Relaxed structures from a DFT study of interstitial H near the interface of orthorhombic Hf0.5Zr0.5O2(100) on amorphous SiO2

They can include metastable forms and reference structures, such as a clean host or a free molecule. Learned potentials proposed many of the starting structures, and made any amorphous part.

A periodic cell (HHf25O174Si37Zr25, net moment 1 μB), relaxed in HSE06:
262
Lattice="11.3069 0 0 0.0483 11.343 0 0 0 25.8547" pbc="T T T"
O 9.693 7.957 0.004
O 11.204 10.235 0.031
O 6.748 1.044 0.182
O 2.886 5.984 0.156
O 4.964 7.628 0.227
O 7.275 8.829 0.246
O 9.315 1.873 0.281
O 0.352 6.757 0.309
O 4.9 4.112 0.42
O 2.453 10.904 0.366
Zr 2.419 1.814 0.952
Zr 9.119 4.101 0.957
Hf 1.098 4.954 0.957
Hf 3.562 9.279 1.054
Zr 11.299 8.573 1.182
Zr 4.653 5.826 1.295
Zr 6.841 10.666 1.28
Hf 10.468 0.585 1.427
Hf 5.92 2.763 1.378
Hf 8.23 7.372 1.392
O 8.798 10.729 1.738
O 4.246 1.595 1.782
O 10.915 3.687 1.844
O 6.595 6.179 1.871
O 1.862 8.436 1.878
O 0.938 1.07 2.441
O 7.699 3.305 2.444
O 2.02 3.384 2.448
O 5.327 10.07 2.401
O 9.912 7.906 2.545
O 8.891 5.59 2.584
O 4.158 7.894 2.646
O 3.216 5.557 2.657
O 11.037 10.206 2.661
O 6.479 1.009 2.758
O 0.713 6.124 2.927
O 7.491 8.677 2.936
O 5.304 4.015 3.018
O 3.029 10.723 3.004
O 9.802 1.605 3.105
Zr 4.598 0.492 3.61
Zr 0.26 2.83 3.614
Zr 2.43 7.299 3.602
Zr 7.064 5.097 3.66
Zr 9.268 9.672 3.697
Hf 5.656 8.573 3.95
Hf 1.271 10.854 3.948
Hf 7.962 1.794 4.036
Hf 3.439 4.055 4.025
Hf 10.306 6.278 4.01
O 3.518 1.97 4.465
O 10.351 4.225 4.523
O 5.842 6.518 4.466
O 1.283 8.774 4.484
O 8.123 11.09 4.513
O 0.536 1.249 4.995
O 9.585 8.075 5.041
O 5.072 10.329 5.012
O 7.316 3.545 5.078
O 2.766 5.798 5.118
O 1.687 3.528 5.241
O 8.483 5.812 5.218
O 3.971 8.062 5.248
O 10.733 10.345 5.205
O 6.229 1.276 5.367
O 6.981 8.813 5.63
O 4.705 4.254 5.717
O 0.193 6.498 5.703
O 2.475 11.072 5.697
O 9.214 2.021 5.771
Zr 0.101 8.591 6.242
Zr 2.299 1.774 6.28
Zr 9.118 4.08 6.302
Zr 4.583 6.337 6.281
Zr 6.861 10.851 6.287
Hf 10.387 0.548 6.523
Hf 8.133 7.435 6.593
Hf 3.647 9.656 6.591
Hf 5.869 2.87 6.675
Hf 1.381 5.132 6.659
O 6.435 6.244 7.107
O 1.959 8.489 7.093
O 8.699 10.852 7.113
O 4.126 1.761 7.172
O 10.947 3.982 7.193
O 0.762 1.178 7.581
O 9.9 7.959 7.633
O 5.38 10.252 7.63
O 3.163 5.666 7.694
O 11.164 10.129 7.71
O 7.642 3.436 7.753
O 8.782 5.702 7.84
O 2.015 3.416 7.94
O 4.288 7.989 7.864
O 6.485 1.176 8.031
O 0.765 6.263 8.341
O 7.5 8.616 8.267
O 3.033 10.844 8.335
O 5.267 3.973 8.431
O 9.719 1.822 8.519
H 9.919 0.893 8.84
Zr 9.288 9.799 8.841
Zr 4.684 0.639 8.945
Zr 6.954 5.257 8.909
Zr 2.506 7.452 8.875
Zr 0.254 2.982 8.98
Hf 1.184 10.858 9.127
Hf 10.213 6.46 9.183
Hf 5.725 8.731 9.267
Hf 3.455 4.073 9.356
Hf 7.776 1.996 9.454
O 1.23 8.799 9.644
O 5.713 6.635 9.684
O 10.318 4.387 9.845
O 8.273 0.033 10.034
O 3.513 1.996 9.971
O 0.623 1.275 10.073
O 9.624 8.199 10.241
O 5.18 10.498 10.224
O 2.745 5.86 10.258
O 8.426 6.013 10.395
O 10.752 10.419 10.381
O 7.263 3.78 10.461
O 3.901 8.232 10.54
O 1.609 3.591 10.619
O 6.146 1.506 10.683
O 7.034 9.004 10.924
O 11.332 6.593 11.003
O 4.645 4.333 11.073
O 2.285 10.895 11.102
O 9.106 2.268 11.209
Zr 4.462 6.446 11.447
Zr 0.127 8.702 11.44
Zr 2.168 1.575 11.506
Zr 9.043 4.324 11.514
Hf 9.929 0.44 11.679
Zr 6.733 10.986 11.694
Hf 8.248 7.61 11.817
Hf 1.239 5.316 11.862
Hf 5.887 3.104 12.178
O 6.389 6.435 12.152
O 1.821 8.278 12.283
Hf 3.351 9.53 12.293
O 10.868 4.044 12.521
O 0.26 1.529 12.572
O 8.428 11.142 12.636
O 3.014 5.862 12.843
O 9.899 8.223 12.883
O 10.943 10.382 12.947
O 3.466 1.077 12.962
O 8.778 5.862 12.993
O 5.141 10.452 13.069
O 6.078 1.317 13.174
O 4.623 7.804 13.165
O 1.881 3.322 13.279
O 7.44 3.879 13.265
Si 0.271 2.902 13.4
O 7.291 8.368 13.497
O 4.52 3.486 13.621
Si 6.116 7.315 13.554
Si 4.771 0.557 13.785
O 0.8 5.915 13.768
Si 10.33 9.321 14.021
Si 7.811 5.229 14.156
O 2.705 9.912 14.158
Si 2.273 6.178 14.325
Si 3.137 3.558 14.406
O 6.499 6.118 14.618
O 11.016 2.686 14.849
O 0.31 8.775 14.813
O 9.201 9.619 15.139
O 2.858 4.936 15.189
O 2.54 7.498 15.188
Si 1.88 8.983 15.168
O 4.722 0.696 15.412
O 2.841 2.396 15.495
O 8.685 5.037 15.495
O 0.345 0.312 15.98
Si 11.043 1.784 16.186
Si 4.081 1.856 16.376
O 5.048 3.163 16.547
O 9.527 7.379 16.471
O 9.493 1.596 16.594
Si 9.219 8.966 16.636
Si 9.406 5.796 16.741
O 1.794 9.591 16.687
O 10.796 5.031 17.061
Si 0.55 10.516 17.146
O 0.528 2.651 17.293
O 7.484 3.076 17.338
O 7.794 9.16 17.436
O 10.458 9.703 17.394
Si 6.025 3.587 17.762
O 3.657 1.413 17.881
Si 8.693 2.176 17.865
Si 11.077 3.821 18.114
O 8.623 5.585 18.12
O 6.086 5.162 18.156
O 0.857 11.34 18.507
O 8.095 0.941 18.699
O 9.732 3.105 18.701
Si 7.077 8.92 18.899
Si 7.325 5.815 19.013
O 5.544 2.753 19.056
O 5.463 9.06 19.186
Si 4.239 1.851 19.347
O 0.667 4.324 19.331
O 7.304 7.386 19.303
O 1.284 6.888 19.686
O 7.788 9.959 19.911
Si 8.455 0.056 19.995
Si 0.32 10.936 19.977
O 4.697 0.533 20.133
O 0.571 9.362 20.055
O 10.073 11.22 20.113
O 3.287 2.655 20.397
O 7.454 5.059 20.426
Si 1.167 5.424 20.367
O 3.088 8.707 20.417
Si 1.552 8.221 20.568
Si 4.692 8.787 20.609
O 2.634 5.086 20.917
O 0.994 0.416 21.143
O 5.075 4.344 21.238
O 7.995 0.874 21.282
Si 3.56 3.894 21.438
O 5.2 7.442 21.356
Si 4.685 0.161 21.712
Si 6.582 4.606 21.704
O 0.192 5.509 21.661
O 5.06 9.935 21.694
O 1.057 7.931 22.087
O 7.229 3.248 22.265
O 3.264 0.419 22.373
Si 7.24 1.654 22.437
O 5.747 1.051 22.538
Si 1.691 0.633 22.566
O 6.511 5.764 22.836
Si 0.459 6.609 22.827
Si 5.475 7.012 22.895
O 3.343 3.654 23.03
O 1.379 2.105 23.163
O 4.106 6.661 23.658
O 10.41 6.738 23.686
O 6.179 8.21 23.748
O 1.239 10.895 23.673
O 8.078 1.39 23.799
O 1.629 6.21 23.849
Si 2.491 2.827 24.137
Si 2.842 6.925 24.666
O 3.298 1.717 24.968
O 2.683 8.452 25.164
Si 7.931 1.888 25.3
Si 10.201 6.415 25.276
Si 5.892 8.66 25.253
Si 1.146 11.075 25.259
O 1.866 3.556 25.5
O 10.689 4.774 25.54
O 5.222 10.082 25.642
O 7.442 3.386 25.666
O 0.593 1.196 25.781
O 8.652 5.87 25.825

A periodic cell (HHf25O174Si37Zr25, charge -1), relaxed in HSE06:
262
Lattice="11.3069 0 0 0.0483 11.343 0 0 0 25.8547" pbc="T T T"
O 9.693 7.961 0.025
O 11.203 10.229 0.047
O 6.74 1.047 0.187
O 2.89 5.98 0.162
O 4.959 7.625 0.246
O 9.311 1.864 0.285
O 0.358 6.766 0.32
O 7.27 8.831 0.274
O 4.901 4.118 0.415
O 2.45 10.906 0.384
Zr 2.408 1.814 0.973
Zr 9.117 4.105 0.971
Hf 1.101 4.961 0.987
Hf 3.561 9.289 1.096
Zr 11.297 8.573 1.213
Zr 4.649 5.822 1.32
Zr 6.829 10.677 1.302
Hf 5.905 2.766 1.383
Hf 8.23 7.372 1.417
Hf 10.457 0.584 1.45
O 4.237 1.594 1.789
O 10.912 3.678 1.847
O 8.783 10.732 1.763
O 6.598 6.174 1.871
O 1.862 8.435 1.894
O 7.686 3.299 2.44
O 2.014 3.383 2.448
O 5.317 10.064 2.414
O 0.928 1.069 2.461
O 8.894 5.586 2.584
O 9.908 7.909 2.567
O 3.191 5.568 2.659
O 4.157 7.899 2.672
O 11.026 10.211 2.682
O 6.46 1.002 2.766
O 0.705 6.124 2.929
O 5.287 4.034 3.002
O 7.488 8.663 2.978
O 3.01 10.719 3.022
O 9.783 1.597 3.113
Zr 4.584 0.482 3.64
Zr 0.251 2.822 3.636
Zr 2.425 7.319 3.64
Zr 7.065 5.087 3.662
Zr 9.265 9.681 3.737
Hf 3.423 4.06 4.027
Hf 10.316 6.275 4.029
Hf 5.659 8.575 3.987
Hf 1.244 10.865 3.99
Hf 7.94 1.774 4.054
O 3.51 1.974 4.465
O 10.351 4.212 4.519
O 5.847 6.52 4.464
O 1.263 8.793 4.511
O 8.08 11.064 4.555
O 0.508 1.265 5.035
O 9.575 8.072 5.048
O 5.068 10.322 5.024
O 7.294 3.531 5.061
O 2.759 5.8 5.119
O 1.684 3.535 5.232
O 8.493 5.773 5.198
O 3.947 8.055 5.248
O 10.7 10.37 5.244
O 6.202 1.268 5.383
O 4.673 4.236 5.709
O 0.189 6.514 5.709
O 6.953 8.795 5.731
O 2.474 11.096 5.7
O 9.165 1.983 5.763
Zr 2.3 1.796 6.299
Zr 9.114 4.036 6.315
Zr 4.577 6.322 6.287
Zr 0.041 8.645 6.305
Zr 6.85 10.87 6.359
Hf 8.14 7.352 6.563
Hf 3.598 9.653 6.587
Hf 10.36 0.585 6.655
Hf 5.848 2.874 6.691
Hf 1.366 5.135 6.664
O 6.429 6.107 7.041
O 1.925 8.507 7.113
O 4.12 1.752 7.201
O 10.96 3.977 7.156
O 8.691 10.776 7.204
O 0.811 1.164 7.603
O 9.877 7.952 7.631
O 5.291 10.243 7.609
O 7.617 3.43 7.724
O 3.155 5.657 7.691
O 8.817 5.64 7.811
O 4.298 7.973 7.842
O 11.096 10.21 7.762
O 1.99 3.406 7.944
O 6.5 1.161 8.028
O 0.772 6.273 8.334
O 9.756 1.804 8.411
O 5.246 3.965 8.435
O 7.513 8.13 8.368
O 3.021 10.827 8.365
H 7.072 10.231 8.811
Zr 0.172 2.9 8.948
Zr 6.95 5.275 8.895
Zr 2.525 7.446 8.869
Zr 4.702 0.616 8.977
Zr 8.853 9.675 9.014
Hf 1.156 10.832 9.135
Hf 10.223 6.444 9.154
Hf 5.747 8.773 9.232
Hf 7.924 1.989 9.379
Hf 3.432 4.051 9.35
O 1.246 8.784 9.645
O 5.678 6.613 9.67
O 10.332 4.383 9.822
O 3.534 1.98 9.987
O 8.36 0.094 10.114
O 0.606 1.239 10.111
O 9.651 8.147 10.236
O 2.745 5.852 10.252
O 5.141 10.488 10.317
O 7.302 3.763 10.418
O 8.435 6.002 10.384
O 10.696 10.38 10.358
O 3.924 8.235 10.514
O 1.615 3.564 10.633
O 6.206 1.5 10.672
O 7.246 9.079 10.816
O 0.04 6.58 10.997
O 4.656 4.332 11.065
O 2.266 10.889 11.118
O 9.18 2.298 11.164
Zr 4.473 6.445 11.419
Zr 0.149 8.705 11.418
Zr 2.166 1.573 11.505
Zr 9.065 4.325 11.485
Hf 9.976 0.451 11.64
Zr 6.78 11.049 11.713
Hf 1.252 5.301 11.847
Hf 8.291 7.593 11.806
Hf 5.908 3.1 12.121
O 6.416 6.473 12.116
O 1.849 8.303 12.274
Hf 3.384 9.557 12.258
O 10.877 4.05 12.529
O 0.281 1.535 12.602
O 8.464 11.223 12.663
O 3.027 5.867 12.826
O 9.923 8.223 12.881
O 10.966 10.384 12.932
O 3.473 1.067 12.963
O 8.803 5.867 12.992
O 4.636 7.815 13.139
O 5.179 10.461 13.088
O 6.085 1.336 13.172
O 7.439 3.896 13.239
O 1.895 3.337 13.284
Si 0.287 2.916 13.408
O 7.293 8.419 13.435
Si 6.134 7.348 13.515
O 4.542 3.483 13.602
Si 4.783 0.565 13.783
O 0.818 5.922 13.763
Si 10.355 9.331 14.005
Si 7.818 5.239 14.134
O 2.74 9.927 14.146
Si 2.294 6.19 14.305
Si 3.164 3.575 14.388
O 6.525 6.16 14.587
O 0.33 8.797 14.816
O 11.04 2.713 14.866
Si 1.908 8.999 15.145
O 9.22 9.613 15.132
O 2.894 4.956 15.174
O 2.558 7.509 15.174
O 4.739 0.715 15.414
O 2.858 2.424 15.493
O 8.673 5.041 15.491
O 0.358 0.326 15.986
Si 11.06 1.798 16.19
Si 4.092 1.875 16.369
O 9.539 7.377 16.475
O 9.509 1.611 16.602
O 5.063 3.179 16.556
Si 9.241 8.967 16.627
Si 9.404 5.793 16.732
O 1.822 9.605 16.673
O 10.792 5.025 17.059
Si 0.573 10.519 17.137
O 0.539 2.654 17.314
O 7.495 3.085 17.355
O 7.818 9.165 17.439
O 10.481 9.703 17.388
Si 6.035 3.594 17.772
O 3.663 1.434 17.877
Si 8.706 2.183 17.872
Si 11.083 3.827 18.122
O 8.626 5.585 18.119
O 6.091 5.17 18.171
O 0.877 11.337 18.508
O 8.107 0.946 18.704
O 9.741 3.109 18.717
Si 7.096 8.925 18.9
Si 7.336 5.821 19.019
O 5.552 2.758 19.066
O 5.481 9.059 19.191
Si 4.241 1.86 19.346
O 0.666 4.34 19.34
O 7.327 7.392 19.308
O 1.299 6.893 19.698
O 7.8 9.967 19.916
Si 8.469 0.062 19.999
Si 0.337 10.94 19.977
O 4.686 0.534 20.128
O 0.59 9.366 20.059
O 10.088 11.222 20.109
O 3.294 2.662 20.403
O 7.46 5.071 20.436
Si 1.172 5.432 20.383
O 3.106 8.706 20.43
Si 1.566 8.226 20.581
Si 4.711 8.79 20.617
O 2.638 5.087 20.93
O 1 0.416 21.154
O 8.013 0.879 21.289
O 5.08 4.349 21.252
O 5.223 7.452 21.372
Si 3.565 3.896 21.454
Si 4.685 0.168 21.709
Si 6.588 4.615 21.715
O 0.196 5.523 21.673
O 5.077 9.946 21.694
O 1.06 7.943 22.096
O 7.242 3.255 22.264
O 3.267 0.414 22.378
Si 7.247 1.66 22.44
O 5.75 1.068 22.521
Si 1.694 0.634 22.582
O 6.518 5.769 22.848
Si 0.465 6.621 22.845
Si 5.484 7.019 22.915
O 3.345 3.651 23.042
O 1.383 2.109 23.168
O 4.109 6.669 23.664
O 10.416 6.751 23.702
O 1.24 10.899 23.689
O 8.07 1.389 23.805
O 6.183 8.215 23.773
O 1.64 6.222 23.854
Si 2.49 2.829 24.156
Si 2.849 6.934 24.686
O 3.293 1.714 24.978
O 2.69 8.459 25.179
Si 7.926 1.889 25.311
Si 10.204 6.423 25.295
Si 5.888 8.661 25.282
Si 1.143 11.073 25.28
O 1.862 3.559 25.511
O 10.692 4.784 25.555
O 7.443 3.389 25.664
O 5.218 10.085 25.66
O 0.587 1.194 25.795
O 8.653 5.876 25.833

A periodic cell (HHf25O174Si37Zr25, charge -1), relaxed in HSE06:
262
Lattice="11.3069 0 0 0.0483 11.343 0 0 0 25.8547" pbc="T T T"
O 9.696 7.984 0.031
O 11.211 10.248 0.057
O 6.746 1.068 0.184
O 2.892 6.001 0.169
O 4.963 7.645 0.244
O 9.317 1.891 0.287
O 0.361 6.791 0.325
O 7.275 8.851 0.26
O 4.91 4.146 0.41
O 2.458 10.925 0.384
Zr 2.408 1.836 0.976
Zr 9.119 4.131 0.973
Hf 1.104 4.985 0.987
Hf 3.564 9.303 1.082
Zr 11.296 8.595 1.225
Zr 4.651 5.842 1.324
Zr 6.835 10.693 1.298
Hf 5.911 2.792 1.376
Hf 8.227 7.401 1.417
Hf 10.46 0.608 1.451
O 4.239 1.63 1.794
O 8.789 10.757 1.757
O 10.914 3.714 1.853
O 6.595 6.212 1.881
O 1.864 8.465 1.891
O 7.685 3.332 2.438
O 5.311 10.093 2.41
O 0.929 1.097 2.462
O 2.013 3.406 2.456
O 8.887 5.617 2.596
O 9.899 7.939 2.577
O 3.185 5.586 2.657
O 4.154 7.917 2.668
O 11.024 10.239 2.697
O 6.47 1.026 2.751
O 0.697 6.162 2.933
O 5.288 4.067 3
O 7.481 8.711 2.959
O 3.013 10.757 3.032
O 9.787 1.636 3.106
Zr 4.595 0.516 3.635
Zr 0.254 2.856 3.64
Zr 2.423 7.334 3.635
Zr 7.059 5.126 3.675
Zr 9.262 9.707 3.743
Hf 7.944 1.823 4.036
Hf 3.429 4.087 4.038
Hf 10.301 6.31 4.035
Hf 5.649 8.601 3.981
Hf 1.254 10.894 3.994
O 3.524 2 4.484
O 10.351 4.259 4.524
O 5.839 6.548 4.475
O 1.257 8.811 4.501
O 8.1 11.115 4.545
O 0.511 1.293 5.027
O 5.063 10.352 5.031
O 7.299 3.569 5.061
O 2.758 5.825 5.114
O 9.567 8.109 5.066
O 1.692 3.553 5.241
O 8.481 5.835 5.232
O 6.188 1.302 5.341
O 3.947 8.083 5.259
O 10.718 10.39 5.271
O 9.179 2.044 5.742
O 4.688 4.269 5.718
O 0.197 6.553 5.707
O 6.965 8.84 5.672
O 2.476 11.108 5.712
Zr 2.333 1.806 6.317
Zr 9.103 4.095 6.318
Zr 4.574 6.359 6.306
Zr 0.07 8.642 6.278
Zr 6.844 10.908 6.313
Hf 10.365 0.653 6.614
Hf 8.108 7.449 6.62
Hf 3.616 9.678 6.619
Hf 5.845 2.877 6.699
Hf 1.363 5.15 6.662
O 6.431 6.248 7.104
O 1.913 8.555 7.119
O 10.945 4.015 7.159
O 8.671 10.866 7.186
O 4.138 1.753 7.252
O 0.826 1.15 7.582
O 9.896 7.976 7.648
O 5.341 10.253 7.641
O 7.622 3.463 7.717
O 3.14 5.681 7.672
O 11.021 10.239 7.818
O 1.987 3.412 7.938
O 8.774 5.716 7.857
O 4.28 7.996 7.865
O 6.546 1.183 7.959
O 0.753 6.273 8.336
O 7.512 8.592 8.326
O 9.775 1.831 8.378
O 5.247 4.005 8.419
O 3.048 10.807 8.379
Zr 0.181 2.913 8.948
Zr 6.938 5.26 8.926
Zr 2.514 7.429 8.883
Zr 9.224 9.755 8.892
Zr 4.812 0.537 9.047
Hf 10.217 6.453 9.196
Hf 1.204 10.836 9.152
Hf 7.951 1.962 9.342
Hf 5.681 8.822 9.342
Hf 3.436 3.993 9.368
H 6.511 10.68 9.479
O 1.206 8.763 9.624
O 5.751 6.668 9.687
O 10.335 4.389 9.836
O 8.449 0.039 10.008
O 3.551 1.95 10.02
O 0.618 1.253 10.074
O 2.745 5.804 10.236
O 9.585 8.186 10.242
O 7.306 3.73 10.409
O 8.434 5.991 10.415
O 10.739 10.374 10.363
O 3.872 8.158 10.498
O 6.201 1.46 10.587
O 1.612 3.544 10.632
O 4.708 10.459 10.59
O 4.682 4.318 11.04
O 0.035 6.592 11.006
O 6.962 8.952 10.991
O 2.1 10.854 11.141
O 9.163 2.264 11.152
Zr 4.477 6.419 11.422
Zr 2.157 1.534 11.508
Zr 9.054 4.3 11.498
Zr 0.187 8.707 11.455
Hf 9.934 0.415 11.644
Zr 6.705 10.959 11.6
Hf 1.241 5.281 11.832
Hf 8.251 7.573 11.85
Hf 5.915 3.064 12.102
O 6.405 6.367 12.155
Hf 3.43 9.607 12.214
O 1.879 8.303 12.258
O 10.871 4.026 12.526
O 0.249 1.51 12.586
O 8.4 11.131 12.573
O 3.017 5.828 12.804
O 3.47 0.919 12.933
O 9.921 8.197 12.883
O 10.932 10.374 12.943
O 8.789 5.825 13.004
O 6.058 1.296 13.092
O 4.643 7.756 13.136
O 7.457 3.829 13.237
O 5.243 10.381 13.159
O 1.89 3.281 13.272
Si 0.276 2.883 13.4
O 4.52 3.421 13.556
Si 6.115 7.243 13.556
O 7.322 8.262 13.554
O 0.818 5.894 13.749
Si 4.807 0.499 13.775
Si 10.345 9.304 14.011
Si 7.808 5.177 14.144
O 2.758 9.914 14.134
Si 2.296 6.166 14.287
Si 3.159 3.54 14.369
O 6.474 6.027 14.615
O 0.339 8.779 14.798
O 11.043 2.688 14.865
O 2.899 4.926 15.149
Si 1.923 8.983 15.118
O 9.223 9.605 15.141
O 2.558 7.483 15.155
O 4.775 0.717 15.4
O 2.866 2.393 15.48
O 8.682 5.009 15.494
O 0.361 0.309 15.992
Si 11.06 1.78 16.195
Si 4.11 1.863 16.355
O 5.063 3.182 16.541
O 9.539 7.361 16.467
O 9.507 1.594 16.605
Si 9.249 8.951 16.632
Si 9.407 5.778 16.729
O 1.832 9.58 16.654
O 10.796 5.013 17.06
Si 0.591 10.493 17.132
O 0.536 2.639 17.32
O 7.494 3.083 17.34
O 10.497 9.678 17.39
O 7.831 9.158 17.45
Si 6.035 3.6 17.757
O 3.683 1.424 17.866
Si 8.697 2.176 17.868
Si 11.078 3.816 18.125
O 8.631 5.583 18.119
O 6.096 5.175 18.159
O 0.909 11.303 18.506
O 8.084 0.95 18.705
O 9.732 3.101 18.714
Si 7.104 8.924 18.907
Si 7.338 5.82 19.015
O 5.553 2.77 19.055
O 5.488 9.063 19.193
Si 4.249 1.862 19.336
O 0.652 4.332 19.349
O 7.328 7.39 19.316
O 1.283 6.892 19.699
O 7.808 9.967 19.923
Si 8.471 0.067 19.995
Si 0.341 10.937 19.972
O 4.701 0.545 20.128
O 0.567 9.362 20.086
O 10.094 11.246 20.071
O 3.295 2.665 20.389
O 7.457 5.066 20.43
Si 1.161 5.43 20.384
O 3.099 8.706 20.408
Si 1.562 8.224 20.58
Si 4.703 8.793 20.61
O 2.631 5.087 20.923
O 0.997 0.417 21.153
O 5.075 4.353 21.246
O 8.03 0.879 21.295
Si 3.561 3.897 21.443
O 5.212 7.455 21.369
Si 4.686 0.174 21.708
Si 6.584 4.615 21.708
O 0.194 5.524 21.683
O 5.056 9.948 21.692
O 1.082 7.936 22.103
O 7.233 3.254 22.259
O 3.268 0.438 22.373
Si 7.255 1.66 22.44
O 5.762 1.055 22.526
Si 1.693 0.644 22.579
O 6.515 5.773 22.84
Si 0.47 6.624 22.85
Si 5.481 7.024 22.91
O 3.34 3.655 23.033
O 1.377 2.117 23.17
O 4.109 6.673 23.665
O 10.42 6.772 23.705
O 1.246 10.91 23.692
O 8.082 1.405 23.807
O 6.182 8.221 23.766
O 1.639 6.221 23.866
Si 2.485 2.842 24.154
Si 2.851 6.944 24.685
O 3.292 1.733 24.981
O 2.696 8.472 25.172
Si 7.933 1.91 25.31
Si 10.207 6.447 25.299
Si 5.891 8.677 25.273
Si 1.149 11.091 25.282
O 1.861 3.578 25.511
O 10.694 4.809 25.557
O 7.449 3.41 25.662
O 5.221 10.101 25.652
O 0.591 1.211 25.795
O 8.655 5.901 25.84
